Relaxed structures from a DFT study of Ge on Si's site next to N on Si's site in Si (Fd-3m)

They can include metastable forms, forms that only their symmetry keeps from distorting, and reference structures, such as a clean host or a free molecule. Many lattices were held, and may come from another functional. Learned potentials proposed many of the starting structures, and made any amorphous part.

A supercell with the defect (1 Ge, 1 N and 62 Si atoms, charge +1), relaxed in r2SCAN:
64
Lattice="10.8884 0 0 0 0 10.8885 0 -10.8885 0" pbc="T T T"
Si 0.7 -10.281 0.596
Si 8.916 -2.055 0.601
Si 6.129 -10.206 0.673
Si 3.404 -7.491 0.681
Si 8.841 -7.5 0.68
Si 0.611 -4.773 0.69
Si 6.128 -4.768 0.683
Si 3.406 -1.988 0.677
Si 10.212 -8.886 1.998
Si 4.769 -8.849 2.042
Si 2.056 -6.117 2.033
Si 7.489 -6.13 2.046
Si 4.758 -3.415 2.035
Si 2.04 -0.668 2.046
Si 7.523 -0.679 1.995
Si 10.19 -3.397 2.054
Si 3.395 -10.203 3.409
Si 8.841 -10.202 3.388
Si 0.667 -7.493 3.412
Si 6.12 -7.485 3.402
Si 3.403 -4.764 3.408
Si 8.837 -4.762 3.417
Si 0.677 -2.039 3.401
Si 6.134 -2.038 3.411
Si 10.199 -0.668 4.747
Si 2.038 -8.872 4.791
Si 7.481 -8.839 4.757
Si 4.767 -6.127 4.765
Si 10.208 -6.08 4.802
Si 2.042 -3.399 4.758
Si 7.516 -3.398 4.798
Si 4.725 -0.679 4.793
Si 6.106 -10.2 6.12
Si 3.395 -7.491 6.123
Si 8.84 -7.47 6.12
Si 6.127 -4.758 6.121
Si 0.645 -10.257 6.176
Si 0.697 -4.677 6.198
Si 3.316 -2.057 6.197
Si 8.897 -2.009 6.173
Si 4.724 -8.876 7.487
Si 10.198 -8.829 7.475
Si 2.038 -6.127 7.473
Si 7.521 -6.078 7.483
Si 4.773 -3.389 7.472
Si 7.476 -0.663 7.471
Si 10.385 -3.164 7.66
Si 1.81 -0.853 7.661
Si 8.9 -10.257 8.816
Si 0.678 -7.484 8.845
Si 6.135 -7.494 8.844
Si 3.407 -4.76 8.791
Si 6.131 -2.038 8.842
N 0.59 -1.946 8.752
Si 3.317 -10.28 8.865
Si 8.915 -4.684 8.86
Si 10.389 -0.856 9.971
Si 7.519 -8.881 10.204
Si 2.042 -8.84 10.206
Si 4.758 -6.119 10.219
Si 10.191 -6.136 10.202
Si 7.484 -3.403 10.208
Ge 1.973 -3.349 10.153
Si 4.774 -0.67 10.194

A supercell with the defect (1 Ge, 1 N and 214 Si atoms, charge +1), relaxed in PBEsol:
216
Lattice="16.3327 0 0 0 0 16.3327 0 -16.3327 0" pbc="T T T"
Si 0.68 -15.654 0.681
Si 6.122 -15.655 0.684
Si 11.57 -15.655 0.676
Si 3.399 -12.932 0.687
Si 8.847 -12.931 0.68
Si 14.294 -12.931 0.675
Si 0.677 -10.211 0.685
Si 6.124 -10.21 0.682
Si 11.569 -10.209 0.68
Si 3.399 -7.486 0.684
Si 8.846 -7.488 0.682
Si 14.292 -7.484 0.683
Si 0.678 -4.762 0.683
Si 6.124 -4.761 0.682
Si 11.568 -4.762 0.686
Si 3.4 -2.041 0.682
Si 8.85 -2.041 0.683
Si 14.291 -2.041 0.681
Si 4.76 -14.296 2.049
Si 10.206 -14.293 2.039
Si 15.652 -14.29 2.04
Si 7.486 -11.571 2.043
Si 12.932 -11.567 2.038
Si 4.763 -8.85 2.043
Si 10.208 -8.847 2.042
Si 2.038 -6.122 2.045
Si 7.488 -6.124 2.041
Si 12.934 -6.121 2.048
Si 4.761 -3.4 2.044
Si 15.652 -3.4 2.044
Si 2.039 -0.681 2.044
Si 12.93 -0.681 2.041
Si 2.038 -11.583 2.058
Si 15.655 -8.828 2.057
Si 10.221 -3.4 2.056
Si 7.469 -0.684 2.057
Si 3.394 -15.659 3.416
Si 8.842 -15.655 3.404
Si 14.283 -15.644 3.395
Si 0.677 -12.96 3.433
Si 6.122 -12.932 3.406
Si 11.565 -12.927 3.399
Si 3.398 -10.212 3.406
Si 8.845 -10.208 3.404
Si 14.292 -10.204 3.402
Si 6.126 -7.489 3.402
Si 11.569 -7.485 3.404
Si 0.677 -7.449 3.439
Si 3.405 -4.767 3.4
Si 8.85 -4.762 3.404
Si 14.297 -4.758 3.415
Si 0.677 -2.04 3.406
Si 6.088 -2.041 3.438
Si 11.598 -2.043 3.431
Si 2.038 -14.338 4.812
Si 7.479 -14.295 4.769
Si 12.926 -14.285 4.759
Si 4.76 -11.575 4.769
Si 10.205 -11.567 4.765
Si 15.652 -11.566 4.763
Si 2.038 -8.845 4.762
Si 7.486 -8.848 4.766
Si 12.933 -8.84 4.766
Si 4.766 -6.125 4.759
Si 10.214 -6.121 4.767
Si 15.655 -6.063 4.825
Si 2.044 -3.404 4.758
Si 7.488 -3.399 4.761
Si 12.978 -3.401 4.812
Si 4.704 -0.684 4.824
Si 10.209 -0.681 4.762
Si 15.643 -0.67 4.753
Si 6.11 -15.659 6.134
Si 11.56 -15.643 6.117
Si 3.394 -12.941 6.133
Si 8.841 -12.93 6.128
Si 14.283 -12.921 6.117
Si 0.679 -10.206 6.126
Si 6.121 -10.21 6.129
Si 11.568 -10.204 6.127
Si 3.405 -7.49 6.115
Si 8.847 -7.483 6.127
Si 14.297 -7.474 6.131
Si 6.13 -4.764 6.114
Si 11.579 -4.757 6.131
Si 8.847 -2.041 6.125
Si 0.652 -15.717 6.191
Si 0.699 -4.669 6.21
Si 3.306 -2.06 6.21
Si 14.354 -2.012 6.188
Si 4.703 -14.35 7.491
Si 10.207 -14.289 7.485
Si 15.643 -14.28 7.476
Si 2.039 -11.568 7.486
Si 7.469 -11.583 7.49
Si 12.93 -11.566 7.486
Si 4.76 -8.843 7.487
Si 10.224 -8.827 7.487
Si 15.653 -8.844 7.487
Si 2.039 -6.134 7.471
Si 7.484 -6.119 7.486
Si 12.991 -6.063 7.487
Si 4.775 -3.397 7.47
Si 10.21 -3.399 7.485
Si 7.486 -0.681 7.486
Si 12.921 -0.669 7.475
Si 15.843 -3.165 7.677
Si 1.806 -0.871 7.677
Si 8.847 -15.653 8.846
Si 14.357 -15.717 8.818
Si 6.089 -12.965 8.848
Si 11.6 -12.96 8.844
Si 0.679 -12.932 8.843
Si 3.401 -10.208 8.847
Si 8.851 -10.211 8.846
Si 14.292 -10.207 8.847
Si 0.68 -7.484 8.849
Si 6.106 -7.466 8.846
Si 11.605 -7.45 8.845
Si 8.848 -4.762 8.845
Si 3.385 -4.744 8.79
N 0.61 -1.969 8.774
Si 6.125 -2.042 8.847
Si 11.574 -2.039 8.843
Si 3.307 -15.737 8.867
Si 14.375 -4.671 8.865
Si 15.846 -0.874 9.97
Ge 1.932 -3.298 10.103
Si 2.043 -14.284 10.209
Si 7.488 -14.289 10.205
Si 12.98 -14.34 10.203
Si 4.762 -11.57 10.206
Si 10.225 -11.585 10.202
Si 15.654 -11.57 10.204
Si 2.039 -8.848 10.206
Si 7.48 -8.839 10.206
Si 12.928 -8.848 10.206
Si 4.734 -6.096 10.218
Si 10.211 -6.123 10.205
Si 15.634 -6.137 10.206
Si 7.488 -3.401 10.205
Si 12.925 -3.405 10.21
Si 4.775 -0.665 10.202
Si 10.211 -0.682 10.204
Si 0.701 -15.738 11.473
Si 14.376 -2.062 11.474
Si 3.385 -1.984 11.55
Si 11.583 -15.661 11.56
Si 6.13 -15.641 11.57
Si 3.405 -12.927 11.571
Si 8.853 -12.932 11.565
Si 14.3 -12.944 11.56
Si 0.679 -10.21 11.569
Si 6.127 -10.21 11.566
Si 11.571 -10.215 11.567
Si 3.399 -7.487 11.566
Si 8.849 -7.488 11.566
Si 14.278 -7.494 11.574
Si 6.124 -4.76 11.566
Si 11.565 -4.767 11.572
Si 0.619 -4.748 11.554
Si 8.849 -2.041 11.566
Si 15.659 -14.353 12.868
Si 4.765 -14.287 12.931
Si 10.218 -14.297 12.924
Si 2.04 -11.571 12.928
Si 7.49 -11.571 12.928
Si 12.939 -11.577 12.924
Si 10.21 -8.851 12.929
Si 4.765 -8.848 12.93
Si 15.653 -8.846 12.927
Si 2.052 -6.095 12.901
Si 7.488 -6.125 12.929
Si 12.925 -6.126 12.933
Si 4.736 -3.411 12.903
Si 10.211 -3.4 12.927
Si 15.635 -3.4 12.943
Si 2.039 -0.665 12.94
Si 7.486 -0.68 12.925
Si 12.994 -0.684 12.867
Si 8.85 -15.655 14.288
Si 14.301 -15.661 14.277
Si 3.404 -15.642 14.298
Si 0.681 -12.966 14.255
Si 6.126 -12.93 14.293
Si 11.572 -12.933 14.289
Si 3.4 -10.21 14.293
Si 8.847 -10.211 14.292
Si 14.294 -10.212 14.289
Si 0.676 -7.467 14.274
Si 6.124 -7.486 14.292
Si 11.566 -7.49 14.294
Si 3.398 -4.759 14.292
Si 8.848 -4.761 14.292
Si 14.277 -4.766 14.3
Si 0.681 -2.043 14.289
Si 6.107 -2.036 14.273
Si 11.605 -2.041 14.254
Si 12.937 -14.297 15.644
Si 15.658 -11.585 15.634
Si 2.04 -8.839 15.645
Si 7.479 -3.4 15.645
Si 10.225 -0.684 15.633
Si 15.655 -0.682 15.65
Si 2.039 -14.289 15.654
Si 7.488 -14.294 15.653
Si 4.763 -11.57 15.656
Si 10.211 -11.571 15.651
Si 7.486 -8.849 15.652
Si 12.933 -8.849 15.653
Si 4.763 -6.124 15.653
Si 10.207 -6.125 15.655
Si 15.651 -6.12 15.652
Si 2.039 -3.4 15.654
Si 12.926 -3.399 15.655
Si 4.76 -0.679 15.651

A supercell with the defect (1 Ge, 1 N and 214 Si atoms, charge +1), relaxed in RPBE:
216
Lattice="16.3327 0 0 0 0 16.3327 0 -16.3327 0" pbc="T T T"
Si 0.679 -15.653 0.681
Si 6.122 -15.655 0.684
Si 11.57 -15.655 0.675
Si 3.399 -12.932 0.686
Si 8.847 -12.931 0.68
Si 14.293 -12.931 0.675
Si 0.677 -10.212 0.685
Si 6.124 -10.21 0.682
Si 11.569 -10.208 0.68
Si 3.399 -7.487 0.684
Si 8.846 -7.488 0.682
Si 14.292 -7.484 0.683
Si 0.678 -4.763 0.683
Si 6.125 -4.761 0.683
Si 11.568 -4.762 0.686
Si 3.4 -2.04 0.682
Si 8.85 -2.04 0.684
Si 14.291 -2.041 0.68
Si 4.759 -14.296 2.049
Si 10.206 -14.293 2.039
Si 15.652 -14.29 2.04
Si 7.486 -11.571 2.043
Si 12.932 -11.567 2.038
Si 4.763 -8.85 2.043
Si 10.208 -8.847 2.042
Si 2.038 -6.122 2.045
Si 7.489 -6.124 2.042
Si 12.934 -6.121 2.048
Si 4.761 -3.4 2.044
Si 15.651 -3.4 2.043
Si 2.039 -0.681 2.043
Si 12.929 -0.681 2.041
Si 2.038 -11.582 2.057
Si 15.655 -8.829 2.057
Si 10.221 -3.399 2.055
Si 7.469 -0.684 2.057
Si 3.394 -15.659 3.415
Si 8.842 -15.654 3.404
Si 14.282 -15.643 3.394
Si 0.677 -12.957 3.431
Si 6.122 -12.932 3.406
Si 11.565 -12.926 3.399
Si 3.398 -10.212 3.406
Si 8.845 -10.208 3.404
Si 14.292 -10.203 3.402
Si 6.126 -7.489 3.402
Si 11.569 -7.485 3.404
Si 0.676 -7.45 3.437
Si 3.405 -4.766 3.4
Si 8.85 -4.762 3.404
Si 14.297 -4.757 3.414
Si 0.677 -2.039 3.405
Si 6.089 -2.041 3.437
Si 11.596 -2.043 3.429
Si 2.038 -14.334 4.808
Si 7.478 -14.296 4.769
Si 12.926 -14.284 4.759
Si 4.759 -11.575 4.77
Si 10.205 -11.567 4.765
Si 15.652 -11.566 4.763
Si 2.038 -8.846 4.761
Si 7.486 -8.848 4.766
Si 12.933 -8.839 4.767
Si 4.766 -6.125 4.759
Si 10.214 -6.121 4.767
Si 15.655 -6.064 4.824
Si 2.043 -3.404 4.758
Si 7.488 -3.399 4.76
Si 12.975 -3.4 4.809
Si 4.705 -0.684 4.822
Si 10.208 -0.681 4.761
Si 15.643 -0.669 4.752
Si 6.11 -15.66 6.134
Si 11.56 -15.643 6.116
Si 3.394 -12.941 6.133
Si 8.84 -12.93 6.128
Si 14.283 -12.92 6.117
Si 0.679 -10.206 6.125
Si 6.121 -10.21 6.129
Si 11.568 -10.203 6.126
Si 3.404 -7.491 6.114
Si 8.847 -7.483 6.127
Si 14.297 -7.473 6.132
Si 6.131 -4.764 6.113
Si 11.579 -4.757 6.131
Si 8.847 -2.041 6.124
Si 0.651 -15.71 6.184
Si 0.698 -4.67 6.208
Si 3.308 -2.059 6.207
Si 14.348 -2.011 6.182
Si 4.705 -14.348 7.491
Si 10.207 -14.289 7.485
Si 15.643 -14.278 7.475
Si 2.039 -11.568 7.486
Si 7.469 -11.583 7.491
Si 12.93 -11.566 7.485
Si 4.76 -8.844 7.486
Si 10.222 -8.829 7.487
Si 15.653 -8.844 7.487
Si 2.038 -6.135 7.47
Si 7.484 -6.12 7.485
Si 12.99 -6.064 7.488
Si 4.776 -3.395 7.469
Si 10.21 -3.399 7.485
Si 7.486 -0.68 7.486
Si 12.92 -0.668 7.475
Si 15.833 -3.167 7.666
Si 1.809 -0.859 7.666
Si 8.847 -15.653 8.846
Si 14.35 -15.71 8.818
Si 6.09 -12.964 8.848
Si 11.597 -12.957 8.844
Si 0.678 -12.931 8.843
Si 3.401 -10.209 8.847
Si 8.851 -10.212 8.846
Si 14.292 -10.207 8.847
Si 0.681 -7.484 8.848
Si 6.111 -7.471 8.845
Si 11.603 -7.452 8.843
Si 3.398 -4.756 8.786
Si 8.849 -4.763 8.845
N 0.599 -1.958 8.764
Si 6.126 -2.042 8.847
Si 11.573 -2.039 8.843
Si 3.31 -15.734 8.865
Si 14.373 -4.672 8.864
Si 15.834 -0.862 9.974
Ge 1.956 -3.322 10.127
Si 2.043 -14.285 10.208
Si 7.489 -14.289 10.205
Si 12.976 -14.336 10.203
Si 4.762 -11.571 10.206
Si 10.224 -11.584 10.202
Si 15.654 -11.57 10.205
Si 2.039 -8.849 10.206
Si 7.482 -8.842 10.206
Si 12.927 -8.848 10.205
Si 4.742 -6.102 10.219
Si 10.211 -6.123 10.204
Si 15.634 -6.137 10.205
Si 7.489 -3.401 10.205
Si 12.925 -3.405 10.209
Si 4.776 -0.665 10.202
Si 10.211 -0.681 10.204
Si 0.7 -15.735 11.476
Si 14.373 -2.06 11.476
Si 11.582 -15.66 11.56
Si 6.131 -15.641 11.57
Si 3.405 -12.928 11.571
Si 8.853 -12.932 11.565
Si 14.3 -12.944 11.561
Si 0.679 -10.21 11.569
Si 6.126 -10.211 11.566
Si 11.571 -10.214 11.567
Si 3.399 -7.488 11.566
Si 8.85 -7.488 11.566
Si 14.278 -7.493 11.573
Si 0.615 -4.76 11.567
Si 6.126 -4.761 11.566
Si 11.566 -4.767 11.571
Si 3.397 -1.982 11.563
Si 8.849 -2.041 11.567
Si 15.659 -14.351 12.87
Si 4.765 -14.287 12.931
Si 10.217 -14.297 12.924
Si 2.04 -11.571 12.928
Si 7.49 -11.571 12.928
Si 12.938 -11.577 12.924
Si 10.21 -8.851 12.929
Si 4.765 -8.849 12.93
Si 15.652 -8.846 12.926
Si 2.053 -6.102 12.908
Si 7.489 -6.125 12.929
Si 12.925 -6.126 12.933
Si 4.743 -3.413 12.91
Si 10.211 -3.401 12.927
Si 15.634 -3.399 12.944
Si 2.038 -0.665 12.941
Si 7.486 -0.68 12.925
Si 12.991 -0.684 12.869
Si 8.85 -15.655 14.288
Si 14.3 -15.661 14.277
Si 3.403 -15.641 14.297
Si 0.68 -12.964 14.257
Si 6.127 -12.93 14.293
Si 11.572 -12.933 14.288
Si 3.4 -10.211 14.293
Si 8.848 -10.211 14.291
Si 14.294 -10.212 14.289
Si 0.676 -7.472 14.278
Si 6.125 -7.487 14.292
Si 11.567 -7.489 14.294
Si 3.399 -4.761 14.294
Si 8.848 -4.761 14.292
Si 14.277 -4.766 14.3
Si 0.682 -2.044 14.291
Si 6.111 -2.037 14.277
Si 11.603 -2.041 14.256
Si 12.937 -14.297 15.643
Si 15.658 -11.584 15.635
Si 2.04 -8.842 15.648
Si 7.481 -3.4 15.647
Si 10.224 -0.684 15.634
Si 2.039 -14.289 15.654
Si 7.488 -14.294 15.653
Si 4.763 -11.571 15.656
Si 10.211 -11.571 15.651
Si 7.487 -8.849 15.652
Si 12.933 -8.849 15.653
Si 4.764 -6.126 15.654
Si 10.208 -6.125 15.656
Si 15.651 -6.121 15.651
Si 2.039 -3.401 15.655
Si 12.926 -3.399 15.655
Si 4.76 -0.68 15.651
Si 15.654 -0.682 15.65
